Relaxed surfaces of NNi7Fe (Pmma)

Miller indices refer to the conventional cell with roughly a = 3.7 Å, b = 3.6 Å, c = 14.2 Å. A slab's termination, or an adsorbate's site, needn't be the most stable one. Unless it was free, the lattice is the bulk crystal's, which may come from another functional.

A (001) slab (4 Fe, 4 N and 28 Ni atoms), relaxed in r2SCAN:
36
Lattice="3.6062 0 0 0 3.6499 0 0 0 40.5865" pbc="T T F"
N 1.803 2.737 7.059
Ni 1.803 0.912 7.246
Ni 0 2.737 7.185
Ni 1.803 2.737 9.021
Ni 0 0.912 9.05
Ni 1.803 0.912 10.695
Fe 0 2.737 10.675
Ni 0 0.912 12.351
Ni 1.803 2.737 12.359
Ni 1.803 0.912 14.029
Ni 0 2.737 14.039
Fe 0 0.912 15.709
Ni 1.803 2.737 15.696
Ni 1.803 0.912 17.353
Ni 0 2.737 17.364
N 1.803 0.912 19.208
Ni 1.803 2.737 19.223
Ni 0 0.912 19.324
Ni 0 2.737 21.263
Ni 1.803 0.912 21.364
N 1.803 2.737 21.378
Ni 0 0.912 23.222
Ni 1.803 2.737 23.233
Ni 1.803 0.912 24.89
Fe 0 2.737 24.877
Ni 0 0.912 26.548
Ni 1.803 2.737 26.558
Ni 1.803 0.912 28.227
Ni 0 2.737 28.236
Fe 0 0.912 29.912
Ni 1.803 2.737 29.891
Ni 0 2.737 31.536
Ni 1.803 0.912 31.566
Ni 1.803 2.737 33.34
Ni 0 0.912 33.401
N 1.803 0.912 33.528
